Relaxed structures from a DFT study of these cases:
- isopropoxodimethylaluminium adsorbed on a full inhibitor layer of butanethiol (bound by BuSH → C4H9S* + ½ H2; 5.7 per nm²) on bare Ru(0001)
- the reaction [C4H9S]* + AlMe2(OiPr) → Me* + [C4H9S]AlMe(OiPr) (AlMe2(OiPr) = isopropoxodimethylaluminium) at a full inhibitor layer of butanethiol (bound by BuSH → C4H9S* + ½ H2; 5.7 per nm²) on bare Ru(0001)
- the reaction AlMe2(OiPr) → AlMe(OiPr)* + Me* (AlMe2(OiPr) = isopropoxodimethylaluminium) at a full inhibitor layer of butanethiol (bound by BuSH → C4H9S* + ½ H2; 5.7 per nm²) on bare Ru(0001)
- isopropoxodimethylaluminium adsorbed on a full inhibitor layer of butanethiol (bound by BuSH → C4H9S* + ½ H2; 5.7 per nm²), less one molecule per cell, on bare Ru(0001)
- the reaction [C4H9S]* + AlMe2(OiPr) → Me* + [C4H9S]AlMe(OiPr)* (AlMe2(OiPr) = isopropoxodimethylaluminium) at a full inhibitor layer of butanethiol (bound by BuSH → C4H9S* + ½ H2; 5.7 per nm²), less one molecule per cell, on bare Ru(0001)
- the reaction AlMe2(OiPr) → AlMe(OiPr)* + Me* (AlMe2(OiPr) = isopropoxodimethylaluminium) at a full inhibitor layer of butanethiol (bound by BuSH → C4H9S* + ½ H2; 5.7 per nm²), less one molecule per cell, on bare Ru(0001)

They can include metastable forms and reference structures, such as a clean host or a free molecule. Learned potentials proposed many of the starting structures, and made any amorphous part.

A slab (AlC37H85ORu100S8), relaxed in r2SCAN+rVV10 with the first 50 atoms held:
232
Lattice="13.485 0 0 -6.7425 11.6784 0 0 0 30" pbc="T T F"
Ru 0 1.557 6
Ru 2.697 1.557 6
Ru 5.394 1.557 6
Ru 8.091 1.557 6
Ru 10.788 1.557 6
Ru -1.349 3.893 6
Ru 1.348 3.893 6
Ru 4.045 3.893 6
Ru 6.742 3.893 6
Ru 9.439 3.893 6
Ru -2.697 6.229 6
Ru 0 6.229 6
Ru 2.697 6.229 6
Ru 5.394 6.229 6
Ru 8.091 6.229 6
Ru -4.046 8.564 6
Ru -1.349 8.564 6
Ru 1.348 8.564 6
Ru 4.045 8.564 6
Ru 6.742 8.564 6
Ru -5.394 10.9 6
Ru -2.697 10.9 6
Ru 0 10.9 6
Ru 2.697 10.9 6
Ru 5.394 10.9 6
Ru 1.348 0.779 8.126
Ru 4.045 0.779 8.126
Ru 6.742 0.779 8.126
Ru 9.439 0.779 8.126
Ru 12.136 0.779 8.126
Ru 0 3.114 8.126
Ru 2.697 3.114 8.126
Ru 5.394 3.114 8.126
Ru 8.091 3.114 8.126
Ru 10.788 3.114 8.126
Ru -1.349 5.45 8.126
Ru 1.348 5.45 8.126
Ru 4.045 5.45 8.126
Ru 6.742 5.45 8.126
Ru 9.439 5.45 8.126
Ru -2.697 7.786 8.126
Ru 0 7.786 8.126
Ru 2.697 7.786 8.126
Ru 5.394 7.786 8.126
Ru 8.091 7.786 8.126
Ru -4.046 10.121 8.126
Ru -1.349 10.121 8.126
Ru 1.348 10.121 8.126
Ru 4.045 10.121 8.126
Ru 6.742 10.121 8.126
Ru 5.395 1.552 10.23
Ru 8.094 1.555 10.212
Ru 10.797 1.561 10.233
Ru 6.736 3.902 10.249
Ru -2.7 6.236 10.228
Ru -0.004 6.222 10.226
Ru 5.395 6.237 10.244
Ru 8.079 6.232 10.245
Ru -4.045 8.567 10.23
Ru -1.341 8.557 10.237
Ru 1.349 8.552 10.244
Ru 4.047 8.566 10.227
Ru -2.698 10.902 10.239
Ru 0.008 10.902 10.239
Ru 2.703 10.897 10.245
Ru 0.009 1.553 10.29
Ru 2.683 1.567 10.255
Ru -1.354 3.88 10.26
Ru 1.348 3.875 10.258
Ru 4.041 3.895 10.261
Ru 9.454 3.891 10.251
Ru 2.693 6.224 10.252
Ru 6.736 8.576 10.264
Ru -5.401 10.904 10.265
Ru 5.409 10.909 10.268
Ru 4.083 0.782 12.281
Ru 6.788 0.775 12.285
Ru 9.42 0.779 12.268
Ru 5.41 3.11 12.3
Ru 8.073 3.131 12.286
Ru 10.782 3.119 12.322
Ru 2.698 3.159 12.338
Ru 4.046 5.43 12.323
Ru 6.784 5.441 12.309
Ru -1.343 5.459 12.283
Ru 1.342 5.485 12.288
Ru 9.426 5.457 12.302
Ru -2.673 7.757 12.3
Ru 0.008 7.817 12.309
Ru 2.692 7.762 12.307
Ru 5.412 7.762 12.323
Ru 8.1 7.794 12.31
Ru -4.033 10.118 12.3
Ru -1.333 10.101 12.297
Ru 1.356 10.115 12.309
Ru 4.048 10.098 12.312
Ru 1.43 0.765 12.393
Ru 12.111 0.753 12.405
Ru -0.024 3.187 12.433
Ru 6.747 10.129 12.367
S 5.484 1.421 14.03
S -3.994 8.49 14.031
S 3.956 8.528 14.047
S 10.631 1.402 14.082
S 8.13 4.612 14.135
S -0.04 9.321 14.12
S -0.385 4.689 14.217
H 2.813 0.062 14.339
S 3.545 4.252 14.293
Al 0.1 1.527 14.363
C 6.732 10.017 14.51
C 2.043 0.774 14.65
H 6.501 8.994 14.803
H -5.778 10.276 14.906
H 5.97 10.68 14.93
H 2.549 1.68 14.989
H 2.638 11.406 15.22
H -2.411 5.346 15.297
H 2.069 5.919 15.298
H 6.706 6.117 15.374
H 1.573 0.272 15.502
H 11.334 3.604 15.481
H 6.147 4.444 15.471
C 10.057 0.495 15.599
C -1.678 4.582 15.563
C 2.503 4.976 15.639
C 7.026 5.088 15.562
H 0.419 7.491 15.607
H -1.3 7.91 15.574
C 5.513 0.675 15.715
C -0.29 8.32 15.671
H -1.948 11.53 15.671
H 6.516 0.259 15.833
H 1.682 4.276 15.805
C -4.276 8.031 15.804
C 3.448 8.598 15.833
H 8.152 7.766 15.864
H 2.747 9.434 15.878
H 10.948 0.035 16.03
O -0.372 1.697 16.033
H 8.553 1.951 16.037
H -3.678 7.129 15.959
H 2.897 7.675 16.016
H 4.239 2.187 16.528
H 5.205 9.627 16.533
H -4.475 10.035 16.55
C 9.369 1.44 16.561
H 4.164 5.828 16.72
C 5.162 1.667 16.803
H 5.253 7.894 16.756
C 4.592 8.768 16.814
C -3.942 9.114 16.81
H -2.873 9.351 16.777
H 10.079 2.213 16.873
H 5.94 2.439 16.868
C -1.067 4.808 16.928
C 7.736 4.939 16.893
C 3.333 5.135 16.901
H 8.647 5.544 16.895
H -0.452 5.714 16.919
C -0.104 9.137 16.934
H -0.756 10.014 16.912
H 0.389 0.063 17.041
H 8.06 3.903 17.027
H 0.923 9.516 16.971
H 2.093 1.943 17.069
C 0.09 1.111 17.232
H -0.401 3.971 17.151
H 3.794 4.174 17.152
H 8.02 0.04 17.491
C 8.833 0.709 17.791
C 1.296 1.847 17.806
H -2.738 5.82 17.827
H 11.637 0.442 17.935
H 6.467 6.375 17.858
H 2.109 6.615 17.859
H 4.183 0.229 18.048
H 10.666 4.08 17.952
C -2.128 4.929 18.018
C 4.983 0.972 18.148
H 1.011 2.847 18.139
H 5.961 4.719 18.093
C 6.845 5.365 18.057
C 2.499 5.617 18.084
H 9.618 0.065 18.197
H 1.62 4.974 18.192
H 0.214 7.421 18.191
H -1.432 8.012 18.203
C -0.384 8.336 18.201
H 8.079 8.379 18.192
C -4.351 8.673 18.214
C 4.1 8.959 18.245
C 12.455 1.083 18.261
H 3.5 9.873 18.289
H 5.893 0.414 18.39
H 12.064 2.092 18.413
H 7.567 2.308 18.527
H -3.79 7.772 18.488
H 3.428 8.145 18.526
H 1.692 1.307 18.67
C 8.362 1.653 18.886
H 5.945 9.845 18.959
H -4.701 10.652 19.015
H 3.724 2.469 19.07
H 12.821 0.705 19.219
H 9.186 2.286 19.227
C 5.249 9.051 19.241
C 4.651 1.931 19.281
H 4.189 6.235 19.304
H 5.815 8.115 19.274
C -4.143 9.747 19.27
H 5.442 2.674 19.415
C -1.535 5.002 19.419
C 7.558 5.347 19.403
C 3.275 5.643 19.394
H 8.429 6.007 19.391
H -3.088 10.02 19.353
H -0.863 5.857 19.519
C -0.077 9.127 19.466
H 0.977 9.419 19.492
H -0.672 10.042 19.513
H -0.956 4.102 19.645
H 7.909 4.344 19.651
H 3.571 4.635 19.691
H 7.977 1.107 19.751
H 4.524 1.404 20.229
H -2.314 5.096 20.179
H 6.897 5.678 20.207
H 2.679 6.07 20.204
H 4.892 9.258 20.252
H -4.48 9.411 20.253
H -0.287 8.546 20.366

A slab (C32H72Ru100S8), relaxed in r2SCAN+rVV10 with the first 50 atoms held:
212
Lattice="13.485 0 0 -6.7425 11.6784 0 0 0 27.5" pbc="T T F"
Ru 0 1.557 6
Ru 2.697 1.557 6
Ru 5.394 1.557 6
Ru 8.091 1.557 6
Ru 10.788 1.557 6
Ru -1.349 3.893 6
Ru 1.348 3.893 6
Ru 4.045 3.893 6
Ru 6.742 3.893 6
Ru 9.439 3.893 6
Ru -2.697 6.229 6
Ru 0 6.229 6
Ru 2.697 6.229 6
Ru 5.394 6.229 6
Ru 8.091 6.229 6
Ru -4.046 8.564 6
Ru -1.349 8.564 6
Ru 1.348 8.564 6
Ru 4.045 8.564 6
Ru 6.742 8.564 6
Ru -5.394 10.9 6
Ru -2.697 10.9 6
Ru 0 10.9 6
Ru 2.697 10.9 6
Ru 5.394 10.9 6
Ru 1.348 0.779 8.126
Ru 4.045 0.779 8.126
Ru 6.742 0.779 8.126
Ru 9.439 0.779 8.126
Ru 12.136 0.779 8.126
Ru 0 3.114 8.126
Ru 2.697 3.114 8.126
Ru 5.394 3.114 8.126
Ru 8.091 3.114 8.126
Ru 10.788 3.114 8.126
Ru -1.349 5.45 8.126
Ru 1.348 5.45 8.126
Ru 4.045 5.45 8.126
Ru 6.742 5.45 8.126
Ru 9.439 5.45 8.126
Ru -2.697 7.786 8.126
Ru 0 7.786 8.126
Ru 2.697 7.786 8.126
Ru 5.394 7.786 8.126
Ru 8.091 7.786 8.126
Ru -4.046 10.121 8.126
Ru -1.349 10.121 8.126
Ru 1.348 10.121 8.126
Ru 4.045 10.121 8.126
Ru 6.742 10.121 8.126
Ru 5.39 1.552 10.242
Ru 8.095 1.551 10.226
Ru 10.793 1.556 10.229
Ru -2.696 6.232 10.245
Ru -0.005 6.221 10.24
Ru 5.403 6.237 10.228
Ru -4.045 8.568 10.237
Ru -1.343 8.551 10.237
Ru 4.053 8.564 10.233
Ru 6.741 8.565 10.243
Ru 0.007 10.906 10.246
Ru 2.702 10.905 10.243
Ru 0.014 1.551 10.253
Ru 2.68 1.56 10.253
Ru -1.352 3.886 10.262
Ru 1.354 3.888 10.255
Ru 4.042 3.887 10.258
Ru 6.734 3.901 10.255
Ru 9.449 3.887 10.255
Ru 2.696 6.233 10.268
Ru 8.082 6.235 10.252
Ru 1.357 8.557 10.26
Ru -5.388 10.906 10.268
Ru -2.706 10.899 10.266
Ru 5.402 10.903 10.257
Ru 12.183 0.746 12.342
Ru 1.343 0.778 12.312
Ru 4.017 0.767 12.321
Ru 6.775 0.775 12.308
Ru 9.415 0.757 12.305
Ru 0.002 3.139 12.341
Ru 5.395 3.098 12.314
Ru 10.787 3.113 12.326
Ru 8.08 3.151 12.298
Ru -1.343 5.44 12.329
Ru 4.052 5.426 12.302
Ru 6.765 5.445 12.331
Ru 9.46 5.438 12.298
Ru 1.353 5.473 12.291
Ru -2.697 7.777 12.299
Ru 0.007 7.809 12.321
Ru 2.7 7.766 12.334
Ru 5.434 7.771 12.319
Ru 8.085 7.798 12.321
Ru -1.346 10.107 12.302
Ru 1.343 10.118 12.322
Ru 4.058 10.114 12.31
Ru -4.055 10.155 12.343
Ru 6.757 10.16 12.291
Ru 2.676 3.141 12.357
S 5.402 1.411 14.027
S 10.763 1.43 14.008
S 4.141 8.58 14.036
S -4.016 8.432 14.067
S 0.056 9.31 14.105
S -0.329 4.537 14.217
S 7.935 4.57 14.165
S 3.511 4.353 14.284
H 1.65 5.607 15.279
H -2.442 4.39 15.389
H 5.96 4.25 15.491
C 2.695 5.437 15.541
H 3.229 6.388 15.474
H -2.801 6.972 15.515
H 6.518 7.821 15.471
C -1.427 4.074 15.643
H -1.628 11.334 15.563
H 3.711 11.357 15.551
C 5.191 0.734 15.726
C 10.662 0.737 15.711
H -1.402 2.986 15.693
C 7.015 4.049 15.699
C -3.683 7.594 15.688
H 1.357 8.05 15.651
H 3.095 1.152 15.763
H 7.157 2.97 15.779
C 0.404 8.573 15.769
C 4.684 8.853 15.79
H 5.087 9.868 15.79
H 8.946 6.937 15.852
H -0.381 7.825 15.917
H 8.61 1.166 16.114
H 11.659 0.844 16.152
H 6.113 0.947 16.277
C 5.749 7.88 16.252
C 3.966 1.298 16.413
H 5.33 6.871 16.354
H 3.776 8.828 16.401
H 4.084 2.377 16.537
H 9.703 2.48 16.528
C 9.59 1.39 16.553
H -2.634 9.228 16.589
H 7.541 5.849 16.734
H 1.223 10.327 16.708
H -0.833 5.772 16.828
C -3.485 8.575 16.819
C -0.929 4.684 16.937
C 2.835 4.82 16.919
C 7.52 4.774 16.929
H -4.362 9.226 16.902
C 0.432 9.589 16.895
H -0.51 10.146 16.916
H 2.223 3.912 16.981
H 3.871 4.496 17.07
H 8.555 4.476 17.133
H 0.076 4.305 17.15
H 6.738 9.366 17.443
C 6.371 8.341 17.573
H -3.119 11.234 17.618
C 3.728 0.634 17.766
H 1.607 1.065 17.833
H 7.254 7.73 17.782
H 10.653 4.817 17.928
H 1.406 6.096 17.895
H 3.044 6.713 17.891
C 9.657 0.895 17.994
H 5.667 4.968 17.992
C 2.452 5.799 18.02
H -2.321 7.262 18.05
H 2.824 11.481 18.002
C -1.85 4.368 18.113
C -3.242 7.848 18.138
H 11.473 3.285 18.162
C 6.651 4.518 18.159
H 6.478 3.442 18.271
H -4.044 7.119 18.302
H 1.589 8.385 18.259
C 0.633 8.916 18.252
H 4.609 0.773 18.407
H 10.65 1.116 18.403
H -0.14 8.148 18.377
C 2.49 1.175 18.469
H 7.587 1.277 18.508
H 4.557 8.929 18.628
H 2.605 2.238 18.695
C 5.426 8.282 18.767
C 8.588 1.524 18.872
H 8.686 2.611 18.866
H 5.06 7.264 18.926
H -2.339 9.508 19.201
C -3.148 8.786 19.332
H 2.299 0.652 19.409
C -1.294 4.859 19.443
C 7.257 5.084 19.437
C 2.67 5.245 19.421
H -1.1 5.935 19.418
H 7.374 6.168 19.37
C 0.583 9.886 19.424
H -0.317 10.506 19.39
H 1.441 10.559 19.414
H -4.076 9.351 19.457
H 2.061 4.354 19.59
H 8.247 4.661 19.627
H 3.715 4.96 19.572
H -0.348 4.363 19.675
H 5.927 8.6 19.684
H 8.657 1.188 19.908
H 2.407 5.977 20.188
H -1.985 4.665 20.265
H 6.632 4.872 20.306
H -2.961 8.238 20.258
H 0.588 9.355 20.378

A slab (AlC37H85ORu100S8), relaxed in r2SCAN+rVV10 with the first 50 atoms held:
232
Lattice="13.485 0 0 -6.7425 11.6784 0 0 0 30" pbc="T T F"
Ru 0 1.557 6
Ru 2.697 1.557 6
Ru 5.394 1.557 6
Ru 8.091 1.557 6
Ru 10.788 1.557 6
Ru -1.349 3.893 6
Ru 1.348 3.893 6
Ru 4.045 3.893 6
Ru 6.742 3.893 6
Ru 9.439 3.893 6
Ru -2.697 6.229 6
Ru 0 6.229 6
Ru 2.697 6.229 6
Ru 5.394 6.229 6
Ru 8.091 6.229 6
Ru -4.046 8.564 6
Ru -1.349 8.564 6
Ru 1.348 8.564 6
Ru 4.045 8.564 6
Ru 6.742 8.564 6
Ru -5.394 10.9 6
Ru -2.697 10.9 6
Ru 0 10.9 6
Ru 2.697 10.9 6
Ru 5.394 10.9 6
Ru 1.348 0.779 8.126
Ru 4.045 0.779 8.126
Ru 6.742 0.779 8.126
Ru 9.439 0.779 8.126
Ru 12.136 0.779 8.126
Ru 0 3.114 8.126
Ru 2.697 3.114 8.126
Ru 5.394 3.114 8.126
Ru 8.091 3.114 8.126
Ru 10.788 3.114 8.126
Ru -1.349 5.45 8.126
Ru 1.348 5.45 8.126
Ru 4.045 5.45 8.126
Ru 6.742 5.45 8.126
Ru 9.439 5.45 8.126
Ru -2.697 7.786 8.126
Ru 0 7.786 8.126
Ru 2.697 7.786 8.126
Ru 5.394 7.786 8.126
Ru 8.091 7.786 8.126
Ru -4.046 10.121 8.126
Ru -1.349 10.121 8.126
Ru 1.348 10.121 8.126
Ru 4.045 10.121 8.126
Ru 6.742 10.121 8.126
Ru 5.394 1.553 10.231
Ru 8.095 1.551 10.229
Ru 10.795 1.56 10.234
Ru 6.736 3.904 10.246
Ru -2.702 6.235 10.217
Ru -0.002 6.223 10.228
Ru 5.396 6.232 10.243
Ru 8.084 6.23 10.249
Ru -4.042 8.567 10.232
Ru -1.343 8.556 10.236
Ru 1.351 8.554 10.244
Ru 4.049 8.563 10.229
Ru -2.701 10.899 10.238
Ru 0.007 10.901 10.24
Ru 2.707 10.898 10.24
Ru 0.003 1.552 10.285
Ru 2.683 1.568 10.258
Ru -1.36 3.879 10.251
Ru 1.35 3.878 10.258
Ru 4.041 3.895 10.26
Ru 9.452 3.891 10.253
Ru 2.695 6.223 10.255
Ru 6.737 8.576 10.266
Ru -5.401 10.902 10.261
Ru 5.406 10.907 10.27
Ru 4.079 0.782 12.28
Ru 6.793 0.767 12.297
Ru 9.427 0.767 12.282
Ru 5.409 3.099 12.302
Ru 8.069 3.124 12.287
Ru 10.779 3.121 12.326
Ru 2.703 3.16 12.341
Ru 4.051 5.421 12.327
Ru 6.785 5.434 12.309
Ru -1.346 5.461 12.267
Ru 1.335 5.483 12.298
Ru 9.426 5.452 12.306
Ru -2.687 7.758 12.295
Ru 0.001 7.803 12.319
Ru 2.688 7.757 12.307
Ru 5.414 7.759 12.322
Ru 8.087 7.787 12.313
Ru -4.033 10.115 12.301
Ru -1.335 10.11 12.3
Ru 1.352 10.125 12.31
Ru 4.046 10.089 12.314
Ru 1.417 0.763 12.377
Ru 12.113 0.753 12.414
Ru -0.024 3.183 12.414
Ru 6.741 10.13 12.368
S 5.46 1.483 14.016
S -3.984 8.494 14.029
S 3.989 8.502 14.024
S 10.639 1.483 14.065
S 8.178 4.644 14.144
S 0.014 9.337 14.062
S -0.269 4.734 14.154
H 2.842 0.129 14.3
S 3.583 4.255 14.324
Al 0.081 1.553 14.353
C 6.706 10.023 14.514
C 2.018 0.794 14.581
H 6.585 8.98 14.793
H 2.454 1.737 14.909
H -5.83 10.363 14.908
H 5.885 10.605 14.949
H -2.189 5.64 15.246
H 7.249 6.523 15.275
H 1.574 0.275 15.435
H 2.409 6.109 15.367
H 9.25 0.208 15.509
H -2.103 3.887 15.467
C -1.534 4.814 15.53
H 6.204 5.11 15.454
C 7.237 5.459 15.529
C 10.136 0.808 15.724
H 1.641 4.559 15.715
C 2.601 5.072 15.659
C 5.085 1.182 15.787
C -3.7 8.139 15.829
H 4.009 1.314 15.88
H -2.681 7.751 15.888
C 3.755 8.741 15.856
C -0.037 8.996 15.88
H 5.307 0.125 15.958
H 10.962 0.164 16.033
O -0.302 1.75 16.045
H 0.452 8.027 16.01
H 3.666 9.823 15.958
H 9.103 7.326 16.078
H 5.713 7.882 16.12
H 2.784 8.292 16.066
H -1.098 8.878 16.109
H 9.199 2.644 16.323
H 0.356 11.067 16.292
H 5.592 3.142 16.437
H -3.287 10.179 16.365
H 6.896 1.982 16.636
H -4.946 9.682 16.637
C 9.88 1.896 16.742
C 5.813 2.111 16.731
C 4.868 8.185 16.74
C -3.908 9.346 16.72
H 1.668 10.003 16.718
C 0.581 10.092 16.733
H 8.956 5.29 16.809
H -0.199 5.873 16.837
H 2.222 2.117 16.885
H 10.827 2.403 16.943
C -0.881 5.015 16.878
C 7.868 5.182 16.883
H 4.353 5.362 16.882
H 0.615 0.167 17.01
C 3.337 4.967 16.984
H -0.274 4.135 17.103
C 0.282 1.2 17.211
H 7.682 4.145 17.176
H 4.515 7.281 17.236
H 3.453 3.912 17.254
H 5.644 10.106 17.299
H 7.502 7.161 17.613
C 1.488 2.004 17.68
H -2.427 6.18 17.826
H 2.469 6.749 17.821
C 5.331 9.183 17.799
H 8.25 1.083 17.896
H 10.815 4.45 17.929
C 9.307 1.326 18.043
H 1.179 3.002 18.001
C -1.905 5.229 17.991
H 6.25 6.023 18.031
C 7.337 6.133 17.952
H 11.88 0.546 18.051
C 2.594 5.696 18.101
H 4.255 1.893 18.186
C 5.35 1.871 18.167
H 1.582 5.29 18.181
C -3.593 9.05 18.184
C 0.075 10.047 18.176
H -0.997 10.269 18.178
H 9.796 0.375 18.276
C 12.75 1.133 18.335
H -0.165 7.892 18.336
H -2.556 8.708 18.278
H 6.221 8.789 18.302
H 3.346 9.857 18.372
H 5.637 0.863 18.48
H 1.967 1.51 18.528
H -4.216 8.219 18.529
H -1.063 2.141 18.593
H 0.556 10.847 18.747
H -3.219 11.114 18.738
C 4.257 9.472 18.839
H 5.614 3.904 18.852
H 1.386 8.487 18.925
C 0.318 8.713 18.87
H 9.067 3.26 19.001
H -4.874 10.58 19.022
C -3.827 10.267 19.068
H -0.29 0.678 19.224
C 9.466 2.27 19.229
H 6.977 2.846 19.206
C 5.891 2.892 19.153
C 7.972 5.938 19.322
H 9.062 5.987 19.261
C -1.281 5.213 19.381
H 4.3 6.004 19.414
H 3.986 8.561 19.38
H 10.518 2.398 19.488
C 3.285 5.597 19.453
H -0.525 5.993 19.489
H -0.792 4.255 19.577
H 4.588 10.212 19.571
H 7.708 4.97 19.749
H 3.363 4.556 19.775
H -0.075 8.72 19.889
H 7.643 6.709 20.023
H 8.949 1.894 20.114
H -3.583 10.063 20.113
H 5.501 2.725 20.16
H -2.033 5.366 20.159
H 2.736 6.145 20.223

A slab (C29H66Ru100S7), relaxed in r2SCAN+rVV10 with the first 50 atoms held:
202
Lattice="13.485 0 0 -6.7425 11.6784 0 0 0 30" pbc="T T F"
Ru 0 1.557 6
Ru 2.697 1.557 6
Ru 5.394 1.557 6
Ru 8.091 1.557 6
Ru 10.788 1.557 6
Ru -1.349 3.893 6
Ru 1.348 3.893 6
Ru 4.045 3.893 6
Ru 6.742 3.893 6
Ru 9.439 3.893 6
Ru -2.697 6.229 6
Ru 0 6.229 6
Ru 2.697 6.229 6
Ru 5.394 6.229 6
Ru 8.091 6.229 6
Ru -4.046 8.564 6
Ru -1.349 8.564 6
Ru 1.348 8.564 6
Ru 4.045 8.564 6
Ru 6.742 8.564 6
Ru -5.394 10.9 6
Ru -2.697 10.9 6
Ru 0 10.9 6
Ru 2.697 10.9 6
Ru 5.394 10.9 6
Ru 1.348 0.779 8.126
Ru 4.045 0.779 8.126
Ru 6.742 0.779 8.126
Ru 9.439 0.779 8.126
Ru 12.136 0.779 8.126
Ru 0 3.114 8.126
Ru 2.697 3.114 8.126
Ru 5.394 3.114 8.126
Ru 8.091 3.114 8.126
Ru 10.788 3.114 8.126
Ru -1.349 5.45 8.126
Ru 1.348 5.45 8.126
Ru 4.045 5.45 8.126
Ru 6.742 5.45 8.126
Ru 9.439 5.45 8.126
Ru -2.697 7.786 8.126
Ru 0 7.786 8.126
Ru 2.697 7.786 8.126
Ru 5.394 7.786 8.126
Ru 8.091 7.786 8.126
Ru -4.046 10.121 8.126
Ru -1.349 10.121 8.126
Ru 1.348 10.121 8.126
Ru 4.045 10.121 8.126
Ru 6.742 10.121 8.126
Ru 8.108 1.547 10.241
Ru 2.693 1.561 10.249
Ru 5.394 1.552 10.236
Ru 6.735 3.895 10.248
Ru 0 6.219 10.237
Ru 5.393 6.241 10.232
Ru 8.084 6.229 10.241
Ru -4.045 8.57 10.237
Ru 4.051 8.571 10.232
Ru 6.737 8.56 10.245
Ru -2.703 10.908 10.243
Ru 0.003 10.905 10.248
Ru 0.005 1.561 10.251
Ru 10.783 1.561 10.252
Ru -1.344 3.892 10.253
Ru 1.353 3.88 10.254
Ru 4.043 3.892 10.259
Ru 9.454 3.891 10.255
Ru -2.692 6.236 10.255
Ru 2.696 6.226 10.256
Ru -1.346 8.554 10.25
Ru 1.352 8.555 10.251
Ru -5.384 10.907 10.256
Ru 2.709 10.911 10.266
Ru 5.385 10.903 10.258
Ru 1.322 0.78 12.318
Ru 4.031 0.761 12.323
Ru 6.788 0.773 12.31
Ru 9.454 0.788 12.302
Ru 12.157 0.77 12.327
Ru 2.674 3.139 12.344
Ru 5.402 3.098 12.308
Ru 8.116 3.116 12.322
Ru 10.802 3.08 12.299
Ru -0.034 3.151 12.35
Ru -1.349 5.429 12.333
Ru 4.044 5.428 12.322
Ru 6.769 5.449 12.31
Ru 1.357 5.473 12.279
Ru 9.441 5.451 12.305
Ru -2.696 7.77 12.325
Ru 0.009 7.794 12.324
Ru 2.693 7.762 12.319
Ru 5.419 7.77 12.33
Ru 8.065 7.793 12.311
Ru -4.032 10.137 12.326
Ru -1.319 10.097 12.303
Ru 1.358 10.148 12.314
Ru 4.036 10.158 12.344
Ru 6.75 10.177 12.289
C 0.003 0.013 14.022
S 5.425 1.468 14.005
S 4.04 8.549 14.002
S -4.11 8.566 14.025
S 8.046 4.649 14.092
S -0.095 9.266 14.113
S 3.471 4.279 14.277
S -0.658 4.352 14.286
H 12.571 0.49 14.44
H 6.753 10.646 14.405
H 0.882 0.531 14.466
H 10.87 2.896 14.672
C -1.969 3.535 15.299
H -1.596 7.929 15.34
H 2.473 6.202 15.352
H 6.273 4.06 15.55
H 1.451 4.77 15.539
C 2.479 5.135 15.583
H 0.53 11.65 15.627
H 10.892 4.334 15.708
C 7.119 4.74 15.692
C -0.895 8.693 15.678
C 5.45 1.076 15.809
H 6.726 5.759 15.752
C 4.101 8.42 15.838
H 4.767 0.23 15.917
H -0.593 2.012 15.916
C -4.374 8.604 15.864
H 6.145 9.025 15.918
H -3.661 10.622 15.881
H 4.256 7.357 16.038
H 8.189 8.046 16.043
H -1.45 9.547 16.079
H -5.382 10.486 16.126
H 7.495 1.61 16.196
H 0.694 7.363 16.196
H 3.109 8.714 16.196
H 4.995 10.332 16.168
C 6.845 0.733 16.29
H 5.017 1.943 16.318
H -3.541 8.048 16.297
C -1.302 2.706 16.381
C 5.203 9.285 16.415
C -4.426 10.025 16.393
H 10.592 1.277 16.571
H 8.528 3.452 16.67
C 0.108 8.155 16.676
C 7.973 4.37 16.888
C 3.12 4.823 16.926
H 4.185 5.09 16.904
H -0.704 3.363 17.024
H -2.242 6.532 17.012
H 0.806 8.952 16.953
H 3.087 3.738 17.089
H 8.725 5.15 17.063
H -0.767 5.595 17.146
C 11.186 1.925 17.227
H 1.999 10.867 17.539
C 6.844 0.223 17.728
H 10.482 2.621 17.696
C -1.383 6.338 17.658
H 12.595 0.405 17.829
H -0.534 11.01 17.792
H 3.25 0.465 17.933
H 6.387 3.38 17.945
H 6.77 7.478 17.865
C -0.57 7.599 17.93
C 5.359 9.123 17.928
C -4.219 10.102 17.902
H 2.538 6.616 17.969
C 7.123 4.17 18.14
H 1.364 5.319 18.062
C 2.439 5.53 18.093
H 5.095 6.965 18.063
H 1.512 0.323 18.186
H 8.867 0.794 18.24
H -3.252 9.65 18.155
C 1.507 11.573 18.215
C 11.884 1.093 18.292
H 6.546 5.078 18.337
C 5.819 7.732 18.344
H 6.083 9.862 18.282
H 6.388 0.968 18.391
H -1.209 8.372 18.375
H 4.411 9.367 18.42
H -4.979 9.496 18.409
C -4.267 11.537 18.411
H -1.76 5.894 18.583
H 0.201 7.378 18.675
H 11.18 0.499 18.879
H 12.444 1.731 18.982
H 8.501 2.879 19.209
H 1.5 11.138 19.217
C 7.954 3.811 19.365
C 3.005 5.103 19.441
H 5.964 7.666 19.425
H 4.08 5.298 19.497
H -4.113 11.587 19.491
H 2.858 4.032 19.6
H 8.688 4.592 19.581
H 7.328 3.686 20.25
H 2.526 5.632 20.267
